Relaxed structures from a DFT study of an O vacancy near the interface of Al2O3 on 4H-SiC(0001)

They can include metastable forms and reference structures, such as a clean host or a free molecule. Learned potentials proposed many of the starting structures, and made any amorphous part.

A periodic cell (Al50C75H4O80Si75, charge +2), relaxed in r2SCAN:
284
Lattice="11.0974 0 0 -0.4268 11.0892 0 0.2194 0.2714 24.2736" pbc="T T T"
C 8.169 0.79 0.104
C 4.235 4.457 0.14
C 10.317 3.087 0.231
C 7.295 3.738 0.209
C 6.463 6.662 0.191
C 0.436 8.227 0.163
C 5.576 9.628 0.174
C 0.04 0.118 0.291
C 5.147 1.525 0.282
C 3.432 7.533 0.294
C 8.655 8.911 0.262
C 2.558 10.507 0.311
C 2.187 2.351 0.409
C 1.278 5.252 0.379
C 9.445 5.984 0.411
Si 6.466 0.27 0.786
Si 8.594 2.521 0.794
Si 5.573 3.282 0.817
Si 4.724 6.197 0.763
Si 6.876 8.4 0.795
Si 0.439 1.855 0.918
Si 7.713 5.454 0.887
Si 1.697 7.031 0.858
Si 3.927 9.22 0.921
Si 0.843 9.916 0.885
Si 8.986 10.682 0.858
Si 3.475 1.101 0.993
Si 2.617 4.072 1.025
Si 9.901 7.705 0.975
Si 10.689 4.753 1.054
C 6.455 0.311 2.712
C 8.588 2.529 2.723
C 5.582 3.283 2.732
C 4.724 6.237 2.703
C 6.893 8.445 2.713
C 3.463 1.075 2.833
C 0.477 1.818 2.799
C 7.719 5.481 2.777
C 1.741 6.987 2.767
C 9.876 7.717 2.831
C 3.879 9.228 2.786
C 0.898 9.939 2.772
C 9.011 10.678 2.754
C 2.606 4.043 2.862
C 10.708 4.756 2.883
Si 1.745 0.573 3.428
Si 9.854 1.313 3.406
Si 6.877 2.043 3.36
Si 3.902 2.806 3.444
Si 8.984 4.246 3.432
Si 6.006 5.007 3.385
Si 3.037 5.778 3.422
Si 8.151 7.213 3.406
Si 5.176 7.959 3.365
Si 2.175 8.708 3.416
Si 10.285 9.451 3.422
Si 7.302 10.174 3.376
Si 4.336 10.931 3.423
Si 0.898 3.528 3.475
Si 0.052 6.493 3.463
C 1.754 0.57 5.315
C 9.861 1.314 5.305
C 6.873 2.045 5.276
C 3.895 2.794 5.326
C 0.905 3.526 5.346
C 8.999 4.258 5.322
C 6.013 5.01 5.288
C 3.038 5.762 5.316
C 0.052 6.488 5.341
C 8.153 7.224 5.304
C 5.171 7.963 5.279
C 2.182 8.705 5.31
C 10.292 9.453 5.31
C 7.302 10.177 5.282
C 4.323 10.924 5.31
Si 6.456 0.321 5.925
Si 3.465 1.064 5.937
Si 0.473 1.799 5.946
Si 8.571 2.535 5.937
Si 5.607 3.285 5.927
Si 2.616 4.03 5.948
Si 7.721 5.499 5.93
Si 4.746 6.245 5.933
Si 9.861 7.726 5.939
Si 6.874 8.457 5.929
Si 3.895 9.196 5.932
Si 0.903 9.934 5.94
Si 9.005 10.677 5.928
Si 10.713 4.758 5.954
Si 1.759 6.984 5.955
C 6.45 0.316 7.819
C 3.466 1.064 7.824
C 0.481 1.797 7.832
C 8.57 2.534 7.835
C 5.611 3.288 7.819
C 2.619 4.025 7.835
C 10.718 4.756 7.838
C 7.733 5.503 7.818
C 4.75 6.244 7.828
C 1.76 6.975 7.843
C 9.866 7.729 7.823
C 6.874 8.457 7.829
C 3.891 9.197 7.834
C 0.909 9.927 7.827
C 9.009 10.676 7.818
Si 5.179 1.561 8.44
Si 10.284 3.022 8.449
Si 10.724 11.155 8.444
Si 8.147 0.799 8.458
Si 2.194 2.299 8.455
Si 7.308 3.793 8.469
Si 4.33 4.516 8.456
Si 1.333 5.248 8.468
Si 9.439 6.006 8.451
Si 6.461 6.727 8.47
Si 3.468 7.47 8.467
Si 0.477 8.205 8.467
Si 8.581 8.955 8.462
Si 5.598 9.684 8.479
Si 2.608 10.433 8.463
C 5.179 1.569 10.318
C 10.272 3.007 10.339
C 9.457 6.019 10.324
C 10.732 11.146 10.333
C 8.133 0.783 10.373
C 2.202 2.306 10.369
C 7.315 3.805 10.399
C 4.331 4.508 10.361
C 1.335 5.233 10.377
C 6.472 6.719 10.366
C 3.461 7.466 10.371
C 0.488 8.2 10.377
C 8.583 8.963 10.358
C 5.588 9.678 10.406
C 2.605 10.444 10.379
Si 0.483 1.789 10.918
Si 8.555 2.512 10.901
Si 10.699 4.752 10.945
Si 6.407 0.323 11.007
Si 3.486 1.085 10.964
Si 5.608 3.28 10.962
Si 2.626 4.027 10.962
Si 7.79 5.545 11.035
Si 4.765 6.239 10.968
Si 1.754 6.949 10.976
Si 9.867 7.733 10.97
Si 6.879 8.437 11.021
Si 3.874 9.187 10.969
Si 0.9 9.925 10.982
Si 9.028 10.675 10.95
H 0.528 1.715 12.393
O 10.602 4.712 12.53
H 4.727 6.211 12.463
O 3.618 1.162 12.644
O 8.401 2.408 12.566
O 1.833 6.933 12.648
O 9.771 7.888 12.634
O 6.93 8.286 12.621
O 3.72 9.286 12.637
O 9.223 10.773 12.629
O 6.191 0.425 12.655
O 5.566 3.176 12.652
O 2.771 4.036 12.653
O 8.03 5.665 12.684
O 0.848 9.785 12.667
Al 4.245 10.903 13.528
Al 3.949 2.864 13.605
Al 9.313 4.18 13.605
Al 8.116 7.393 13.562
Al 2.147 8.553 13.624
Al 6.871 2.334 13.722
Al 10.129 9.407 13.692
Al 9.478 1.128 13.757
Al 2.553 5.434 13.929
O 10.295 2.671 14.059
O 7.915 1.044 14.64
O 7.707 3.748 14.581
O 8.725 8.839 14.626
O 2.746 10.162 14.637
O 4.983 1.857 14.738
O 2.918 7.117 14.716
O 1.938 1.646 14.777
O 3.891 4.353 14.795
O 1.243 4.557 14.928
O 0.481 9.024 14.863
Al 1.095 10.991 14.899
O 10.223 11.243 14.883
Al 0.671 2.828 14.98
O 9.722 5.29 14.997
O 5.181 10.364 15.089
O 7.549 6.805 15.232
Al 7.903 5.127 15.686
Al 6.63 11.132 15.754
Al 0.097 5.467 15.936
Al 3.877 9.6 16.051
Al 8.106 8.311 16.204
Al 4.672 1.434 16.434
O 10.829 2.405 16.538
Al 4.437 4.401 16.463
O 0.993 6.853 16.53
Al 2.892 7.154 16.471
Al 0.387 8.51 16.608
Al 10.638 0.645 16.666
O 6.242 4.424 16.742
O 4.546 8.018 16.822
O 7.355 9.921 16.794
O 0.71 10.944 16.773
O 6.398 1.345 16.906
O 2.31 8.864 16.855
O 9.721 8.413 17.102
O 3.487 11.075 17.078
O 8.875 5.019 17.246
O 3.257 5.55 17.279
O 4.208 2.846 17.43
Al 6.837 2.955 17.569
O 0.336 4.693 17.597
Al 10.032 3.553 17.722
O 7.283 7.419 17.758
Al 1.971 10.36 17.815
O 9.708 0.212 18.098
O 8.462 2.713 18.141
Al 5.59 7.807 18.258
Al 1.858 5.166 18.378
Al 8.509 6.295 18.366
O 0.585 8.934 18.568
Al 7.357 10.281 18.576
Al 9.944 8.704 18.906
O 5.703 9.535 18.888
O 10.623 2.644 19.217
O 2.387 3.558 19.163
Al 9.232 1.472 19.285
Al 4.037 2.723 19.317
O 5.965 3.34 19.372
O 9.795 6.99 19.358
O 7.551 0.739 19.49
O 5.397 6.316 19.451
O 2.494 10.267 19.451
O 1.67 6.449 19.642
O 8.401 9.285 19.601
O 4.831 1.061 19.662
Al 1.892 8.377 19.724
Al 4.258 10.239 19.704
O 8.085 5.31 19.764
O 3.681 8.183 19.776
Al 6.425 5.001 20.004
Al 0.994 2.898 20.069
Al 6.361 1.742 20.259
Al 4.387 6.98 20.82
O 1.431 1.354 20.904
Al 9.375 6.158 20.931
O 9.607 1.04 21.108
O 10.389 9.612 21.077
O 3.902 2.848 21.247
O 0.693 4.207 21.183
Al 1.438 5.895 21.399
Al 8.56 9.143 21.422
Al 11.142 0.254 21.497
O 1.618 8.675 21.489
O 4.403 10.145 21.48
O 3.346 5.692 21.554
O 8.241 7.339 21.647
O 10.932 6.792 21.722
O 5.682 7.807 21.747
O 7.226 2.253 21.752
O 6.438 5.058 21.803
O 7.229 10.287 21.919
O 9.247 4.611 22.014
Al 2.803 1.561 22.059
Al 2.93 9.507 22.296
Al 8.293 0.847 22.38
Al 7.654 3.894 22.537
Al 6.826 6.736 22.53
Al 0.011 8.469 22.474
Al 5.704 9.49 22.497
Al 3.72 4.228 22.574
Al 10.865 4.2 22.748
O 2.634 11.114 23.014
O 0.373 0.493 23.135
O 9.335 9.126 23.119
O 2.566 2.85 23.218
O 1.273 5.266 23.205
O 3.64 8.19 23.154
H 5.316 1.784 23.456
H 9.717 6.298 23.596

A periodic cell (Al50C75H4O80Si75, charge +2), relaxed in r2SCAN:
284
Lattice="11.0974 0 0 -0.4268 11.0892 0 0.2194 0.2714 24.2736" pbc="T T T"
C 8.171 0.779 0.119
C 4.235 4.419 0.127
C 10.303 3.052 0.213
C 7.29 3.72 0.204
C 6.465 6.635 0.21
C 3.411 7.488 0.209
C 0.427 8.174 0.218
C 8.679 8.894 0.227
C 5.583 9.612 0.159
C 0.045 0.08 0.263
C 5.147 1.497 0.272
C 1.269 5.198 0.349
C 2.564 10.46 0.252
C 2.187 2.307 0.393
C 9.436 5.955 0.414
Si 4.715 6.167 0.738
Si 6.466 0.25 0.789
Si 8.586 2.503 0.8
Si 5.571 3.252 0.813
Si 1.696 6.98 0.848
Si 6.882 8.379 0.777
Si 8.995 10.661 0.848
Si 0.436 1.818 0.898
Si 7.707 5.428 0.901
Si 3.91 9.183 0.86
Si 0.854 9.88 0.869
Si 3.471 1.05 0.972
Si 2.613 4.029 1.008
Si 10.682 4.716 1.04
Si 9.893 7.672 0.992
C 6.451 0.284 2.707
C 8.581 2.506 2.723
C 5.577 3.253 2.725
C 4.714 6.209 2.682
C 6.895 8.423 2.697
C 3.872 9.184 2.74
C 9.009 10.65 2.743
C 3.458 1.037 2.814
C 0.471 1.787 2.781
C 2.6 4.009 2.845
C 7.713 5.454 2.782
C 1.738 6.946 2.754
C 9.862 7.689 2.837
C 0.895 9.911 2.759
C 10.701 4.724 2.871
Si 5.17 7.931 3.345
Si 1.74 0.542 3.417
Si 9.849 1.287 3.399
Si 6.87 2.016 3.36
Si 3.895 2.77 3.432
Si 8.979 4.22 3.434
Si 5.996 4.979 3.379
Si 3.033 5.744 3.414
Si 8.141 7.188 3.41
Si 2.172 8.674 3.397
Si 10.283 9.425 3.418
Si 7.299 10.148 3.372
Si 4.328 10.891 3.403
Si 0.892 3.497 3.464
Si 0.046 6.461 3.457
C 1.747 0.543 5.305
C 9.853 1.29 5.298
C 6.865 2.02 5.274
C 3.886 2.764 5.314
C 0.898 3.5 5.337
C 8.992 4.235 5.32
C 6.003 4.985 5.282
C 3.032 5.733 5.307
C 0.046 6.463 5.334
C 8.143 7.201 5.303
C 5.165 7.937 5.264
C 2.178 8.677 5.295
C 10.286 9.428 5.304
C 7.296 10.152 5.277
C 4.315 10.892 5.294
Si 6.447 0.294 5.921
Si 3.458 1.035 5.93
Si 0.467 1.772 5.941
Si 8.563 2.512 5.936
Si 5.595 3.26 5.923
Si 2.609 4.003 5.942
Si 7.711 5.476 5.93
Si 4.738 6.22 5.931
Si 1.755 6.956 5.949
Si 9.853 7.701 5.935
Si 6.864 8.434 5.928
Si 3.889 9.168 5.926
Si 0.898 9.906 5.933
Si 8.999 10.654 5.926
Si 10.707 4.733 5.951
C 6.44 0.295 7.818
C 3.458 1.038 7.818
C 0.473 1.773 7.826
C 8.56 2.517 7.832
C 5.597 3.266 7.813
C 2.611 4.003 7.829
C 10.71 4.735 7.833
C 7.722 5.484 7.815
C 4.741 6.223 7.83
C 1.756 6.952 7.837
C 9.856 7.706 7.817
C 6.861 8.439 7.83
C 3.885 9.174 7.831
C 0.902 9.9 7.82
C 9 10.656 7.816
Si 5.169 1.541 8.442
Si 2.186 2.277 8.45
Si 10.277 3.002 8.445
Si 10.718 11.128 8.442
Si 8.137 0.784 8.459
Si 7.29 3.777 8.466
Si 4.32 4.494 8.46
Si 1.326 5.225 8.466
Si 9.429 5.984 8.451
Si 6.451 6.708 8.474
Si 3.462 7.454 8.475
Si 0.468 8.176 8.461
Si 8.572 8.934 8.46
Si 5.586 9.667 8.489
Si 2.601 10.407 8.464
C 5.165 1.552 10.321
C 10.269 2.991 10.333
C 9.446 5.999 10.326
C 10.728 11.116 10.331
C 8.125 0.78 10.375
C 2.194 2.287 10.36
C 7.288 3.797 10.386
C 4.318 4.491 10.367
C 1.328 5.212 10.375
C 6.461 6.707 10.373
C 3.456 7.457 10.385
C 0.479 8.163 10.365
C 8.574 8.946 10.352
C 5.577 9.67 10.425
C 2.595 10.418 10.379
Si 0.477 1.763 10.905
Si 8.543 2.52 10.887
Si 10.693 4.735 10.95
Si 6.404 0.32 11.014
Si 3.471 1.062 10.957
Si 5.587 3.261 10.993
Si 2.616 4.006 10.969
Si 7.779 5.528 11.042
Si 4.755 6.222 10.974
Si 1.752 6.923 10.981
Si 9.858 7.716 10.974
Si 6.873 8.427 11.025
Si 3.863 9.181 11.015
Si 0.894 9.88 10.977
Si 9.016 10.661 10.95
H 0.546 1.686 12.377
O 8.384 2.529 12.542
O 10.592 4.694 12.537
H 4.712 6.19 12.472
O 3.583 1.134 12.634
O 9.771 7.881 12.638
O 6.931 8.282 12.627
O 0.855 9.671 12.648
O 9.194 10.75 12.605
O 6.208 0.464 12.671
O 5.532 3.14 12.681
O 2.743 4.027 12.659
O 8.031 5.645 12.694
O 1.851 6.887 12.655
O 3.703 9.313 12.684
Al 8.16 7.442 13.549
Al 9.267 4.126 13.564
Al 4.247 10.956 13.559
Al 6.915 2.31 13.662
Al 3.817 2.795 13.685
Al 2.041 8.526 13.67
Al 10.259 9.424 13.73
Al 9.632 1.008 13.82
Al 2.59 5.472 13.893
O 10.309 2.628 14
O 8.003 1.015 14.607
O 7.7 3.72 14.626
O 8.755 8.927 14.629
O 10.582 11.145 14.607
O 2.091 1.954 14.705
O 2.93 7.13 14.733
O 2.704 10.285 14.687
O 4.906 1.745 14.755
O 3.899 4.357 14.801
Al 1.652 0.242 14.945
Al 0.662 2.965 14.877
O 1.257 4.658 14.915
O 0.486 8.678 14.858
O 9.745 5.199 15.038
O 5.226 10.335 15.091
O 7.631 6.835 15.218
Al 7.921 5.145 15.675
Al 6.686 11.141 15.726
Al 0.118 5.495 15.951
Al 3.897 9.612 16.038
Al 8.138 8.361 16.187
O 10.817 2.519 16.442
Al 4.742 1.425 16.485
Al 4.456 4.404 16.457
Al 2.929 7.155 16.477
Al 0.379 8.405 16.625
O 1.077 6.779 16.723
O 1.372 0.244 16.85
O 6.261 4.459 16.761
O 2.308 8.887 16.81
O 6.488 1.409 16.889
O 4.535 8.013 16.855
O 7.362 9.968 16.854
O 9.71 8.357 17.138
O 3.614 11.036 17.145
O 8.849 5.059 17.287
O 3.31 5.56 17.303
Al 11.058 1.09 17.412
O 4.236 2.855 17.433
Al 6.917 3.015 17.582
Al 10.001 3.63 17.658
O 0.31 4.702 17.659
O 7.264 7.431 17.713
Al 2.028 10.342 17.808
Al 5.613 7.765 18.242
O 8.554 2.712 18.258
Al 8.61 6.462 18.348
O 9.548 11.143 18.335
Al 1.849 5.266 18.355
O 0.591 9.057 18.508
Al 7.15 10.214 18.617
O 10.895 2.32 18.937
O 5.538 9.48 18.906
Al 9.894 9.022 18.952
O 2.427 3.63 19.167
Al 4.072 2.803 19.305
Al 9.248 1.374 19.353
O 6.016 3.432 19.378
O 9.828 7.183 19.41
O 7.541 0.72 19.475
O 2.527 10.289 19.456
O 4.888 1.151 19.587
O 5.311 6.463 19.553
O 8.183 9.215 19.576
O 8.092 5.472 19.739
O 1.65 6.503 19.669
Al 4.261 10.423 19.712
Al 1.724 8.436 19.835
Al 1.074 2.861 20.029
Al 6.431 5.143 19.99
Al 6.396 1.818 20.255
O 3.422 8.298 20.422
O 10.201 9.748 20.804
O 1.484 1.329 20.888
Al 9.401 6.246 20.92
O 9.662 1.204 21.133
O 0.607 4.155 21.104
Al 4.349 7.017 21.094
O 3.94 2.797 21.242
Al 11.167 0.247 21.45
Al 1.44 5.816 21.393
Al 8.543 9.163 21.374
O 1.34 9.001 21.529
O 4.514 10.332 21.476
O 3.332 5.585 21.561
O 7.257 2.3 21.742
O 10.985 6.801 21.745
O 8.273 7.38 21.696
O 6.447 5.135 21.793
O 5.735 7.908 21.836
O 7.313 10.377 21.924
O 9.236 4.655 21.988
Al 2.995 9.395 22.043
Al 2.853 1.466 22.064
Al 8.348 0.927 22.408
Al 7.646 3.951 22.529
Al 5.787 9.623 22.48
Al 3.735 4.146 22.577
Al 6.866 6.788 22.566
Al 0.015 8.423 22.603
Al 10.826 4.152 22.719
O 3.487 8.011 23.025
O 2.673 10.992 22.978
O 0.358 0.445 23.101
O 9.413 9.149 23.063
O 2.582 2.777 23.197
O 1.248 5.178 23.173
H 5.329 1.75 23.445
H 9.697 6.268 23.599

A periodic cell (Al50C75H4O80Si75, charge +2), relaxed in r2SCAN:
284
Lattice="11.0974 0 0 -0.4268 11.0892 0 0.2194 0.2714 24.2736" pbc="T T T"
C 8.177 0.781 0.102
C 4.236 4.426 0.13
C 10.315 3.062 0.216
C 7.296 3.724 0.207
C 6.471 6.641 0.211
C 3.42 7.499 0.214
C 0.422 8.193 0.181
C 5.587 9.616 0.168
C 0.042 0.087 0.27
C 5.149 1.502 0.273
C 8.663 8.895 0.253
C 2.562 10.472 0.257
C 2.188 2.318 0.396
C 1.277 5.218 0.364
C 9.441 5.961 0.415
Si 4.719 6.173 0.736
Si 6.472 0.256 0.782
Si 8.594 2.505 0.79
Si 5.574 3.257 0.809
Si 1.692 7.002 0.836
Si 6.88 8.382 0.793
Si 0.438 1.825 0.901
Si 7.713 5.431 0.898
Si 3.914 9.193 0.864
Si 0.851 9.885 0.863
Si 8.99 10.664 0.85
Si 3.473 1.06 0.971
Si 2.616 4.04 1.012
Si 10.687 4.726 1.043
Si 9.898 7.68 0.98
C 6.453 0.287 2.707
C 8.584 2.505 2.722
C 5.578 3.254 2.726
C 4.715 6.21 2.683
C 6.891 8.422 2.709
C 3.871 9.189 2.745
C 9.007 10.652 2.748
C 3.457 1.041 2.816
C 0.47 1.788 2.786
C 7.715 5.454 2.783
C 1.737 6.954 2.751
C 9.866 7.69 2.834
C 0.893 9.913 2.758
C 2.6 4.01 2.851
C 10.702 4.726 2.875
Si 5.167 7.932 3.345
Si 1.739 0.543 3.417
Si 9.849 1.287 3.4
Si 6.872 2.016 3.357
Si 3.897 2.772 3.432
Si 8.979 4.219 3.432
Si 5.997 4.979 3.376
Si 3.03 5.747 3.408
Si 8.143 7.186 3.407
Si 2.169 8.678 3.394
Si 10.282 9.424 3.414
Si 7.298 10.148 3.371
Si 4.328 10.895 3.4
Si 0.891 3.497 3.464
Si 0.046 6.463 3.454
C 1.743 0.542 5.31
C 9.851 1.286 5.304
C 6.865 2.015 5.277
C 3.887 2.761 5.317
C 0.894 3.494 5.339
C 8.99 4.227 5.324
C 6.001 4.979 5.282
C 3.029 5.729 5.304
C 0.042 6.455 5.335
C 8.142 7.193 5.304
C 5.16 7.934 5.263
C 2.173 8.674 5.293
C 10.283 9.424 5.304
C 7.293 10.147 5.279
C 4.312 10.89 5.294
Si 6.444 0.289 5.918
Si 3.456 1.032 5.929
Si 0.462 1.771 5.948
Si 8.563 2.506 5.939
Si 5.597 3.255 5.924
Si 2.605 3.997 5.935
Si 7.708 5.467 5.928
Si 4.736 6.217 5.921
Si 1.75 6.952 5.94
Si 9.851 7.695 5.93
Si 6.862 8.426 5.921
Si 3.884 9.165 5.919
Si 0.895 9.903 5.93
Si 8.996 10.647 5.922
Si 10.702 4.723 5.953
C 6.435 0.283 7.816
C 3.453 1.033 7.821
C 0.464 1.769 7.843
C 8.557 2.502 7.844
C 5.597 3.257 7.824
C 2.602 3.991 7.821
C 10.702 4.718 7.845
C 7.718 5.468 7.821
C 4.738 6.216 7.818
C 1.749 6.942 7.828
C 9.852 7.697 7.814
C 6.859 8.424 7.823
C 3.877 9.166 7.824
C 0.898 9.894 7.821
C 8.995 10.646 7.813
Si 5.165 1.526 8.441
Si 4.307 4.49 8.438
Si 9.423 5.976 8.444
Si 10.711 11.119 8.44
Si 8.132 0.767 8.458
Si 2.182 2.268 8.456
Si 10.262 2.987 8.477
Si 7.297 3.757 8.478
Si 1.321 5.216 8.455
Si 6.447 6.695 8.467
Si 3.454 7.441 8.456
Si 0.465 8.168 8.454
Si 8.567 8.923 8.452
Si 5.582 9.65 8.474
Si 2.597 10.402 8.46
C 5.165 1.536 10.329
C 4.294 4.491 10.332
C 9.438 5.99 10.315
C 8.567 8.93 10.346
C 10.718 11.105 10.326
C 8.113 0.745 10.37
C 2.19 2.273 10.377
C 10.238 2.97 10.403
C 7.293 3.768 10.428
C 1.321 5.203 10.357
C 6.457 6.685 10.372
C 3.444 7.435 10.362
C 0.476 8.157 10.36
C 5.569 9.639 10.4
C 2.594 10.412 10.381
Si 0.474 1.741 10.923
Si 5.556 3.271 10.927
Si 10.694 4.742 10.941
Si 9.01 10.641 10.945
Si 6.396 0.278 11.015
Si 3.476 1.053 10.979
Si 8.499 2.453 10.966
Si 2.6 4.003 10.964
Si 7.783 5.516 11.038
Si 4.744 6.209 10.958
Si 1.743 6.913 10.973
Si 9.854 7.706 10.961
Si 6.867 8.408 11.017
Si 3.856 9.149 10.974
Si 0.888 9.877 10.964
H 0.556 1.626 12.395
O 10.648 4.815 12.527
H 4.696 6.175 12.454
O 5.441 3.267 12.603
O 1.842 6.891 12.648
O 9.763 7.888 12.622
O 6.932 8.271 12.621
O 3.704 9.239 12.645
O 0.837 9.706 12.635
O 9.189 10.764 12.611
O 6.192 0.323 12.663
O 3.627 1.122 12.672
O 8.24 2.253 12.66
O 2.707 4.03 12.655
O 8.06 5.635 12.693
Al 4.258 10.812 13.479
Al 9.369 4.327 13.614
Al 8.162 7.453 13.563
Al 9.552 1.149 13.702
Al 6.697 2.677 13.702
Al 3.767 2.833 13.692
Al 2.037 8.525 13.671
Al 10.236 9.426 13.687
O 10.325 2.745 13.934
Al 2.547 5.494 13.908
O 10.983 0.192 14.622
O 7.749 3.805 14.598
O 8.786 8.898 14.64
O 2.733 10.239 14.627
O 2.144 1.934 14.736
O 5.136 2.074 14.746
O 2.906 7.156 14.74
O 3.868 4.416 14.789
O 0.489 8.768 14.818
Al 0.67 2.946 14.925
O 1.229 4.658 14.922
Al 1.682 0.19 14.953
O 9.751 5.375 15.021
O 5.195 10.504 15.12
O 8.627 0.804 15.206
O 7.575 6.847 15.213
Al 7.924 5.187 15.731
Al 6.755 11.132 15.803
Al 0.12 5.533 15.989
Al 3.873 9.691 16.076
Al 8.144 8.32 16.204
Al 10.354 0.655 16.394
Al 4.776 1.486 16.407
O 10.798 2.418 16.413
Al 4.469 4.451 16.44
Al 2.921 7.207 16.493
Al 0.405 8.518 16.593
O 6.295 4.483 16.727
O 1.054 6.858 16.692
O 0.65 11.041 16.707
O 2.309 8.94 16.832
O 7.25 9.809 16.838
O 6.486 1.384 16.892
O 4.546 8.095 16.874
O 3.433 11.2 17.014
O 9.743 8.424 17.118
O 8.943 5.043 17.252
O 3.321 5.6 17.291
O 4.297 2.9 17.409
Al 6.866 3.013 17.593
O 0.385 4.667 17.595
Al 10.089 3.527 17.686
O 7.315 7.36 17.738
Al 1.904 10.437 17.787
O 9.601 0.207 17.991
O 8.493 2.766 18.169
Al 5.681 7.848 18.244
Al 1.887 5.241 18.366
Al 8.579 6.314 18.38
O 0.589 9.04 18.57
Al 7.354 10.317 18.574
Al 9.948 8.772 18.942
O 5.669 9.546 18.927
O 10.711 2.569 19.128
Al 9.262 1.47 19.241
O 2.435 3.609 19.158
Al 4.074 2.783 19.297
O 5.983 3.433 19.384
O 9.846 7.03 19.373
O 2.566 10.302 19.38
O 7.558 0.773 19.5
O 5.355 6.481 19.539
O 4.885 1.137 19.586
O 8.333 9.252 19.568
O 1.712 6.519 19.656
Al 4.305 10.374 19.727
O 8.084 5.37 19.771
Al 1.829 8.468 19.797
Al 1.041 2.887 20.033
Al 6.409 5.125 20.012
Al 6.391 1.815 20.265
O 3.544 8.357 20.335
O 1.472 1.338 20.883
Al 9.417 6.187 20.941
O 10.291 9.643 20.974
O 9.655 1.106 21.075
O 0.685 4.197 21.142
Al 4.39 7.039 21.051
O 3.941 2.809 21.248
Al 1.462 5.866 21.396
Al 8.556 9.158 21.394
Al 11.165 0.248 21.455
O 1.448 8.93 21.506
O 4.525 10.357 21.505
O 3.362 5.63 21.563
O 10.985 6.813 21.728
O 8.281 7.358 21.653
O 7.262 2.305 21.751
O 6.448 5.132 21.813
O 5.76 7.914 21.835
O 7.31 10.36 21.912
O 9.264 4.636 22.009
Al 2.845 1.492 22.054
Al 3.029 9.431 22.081
Al 8.36 0.912 22.367
Al 7.659 3.942 22.532
Al -0.004 8.495 22.511
Al 5.797 9.619 22.49
Al 3.729 4.17 22.572
Al 6.881 6.787 22.564
Al 10.873 4.167 22.727
O 3.534 8.048 23.035
O 2.659 11.018 22.982
O 0.347 0.446 23.108
O 9.355 9.123 23.105
O 2.574 2.793 23.2
O 1.274 5.216 23.191
H 5.329 1.756 23.447
H 9.714 6.276 23.601
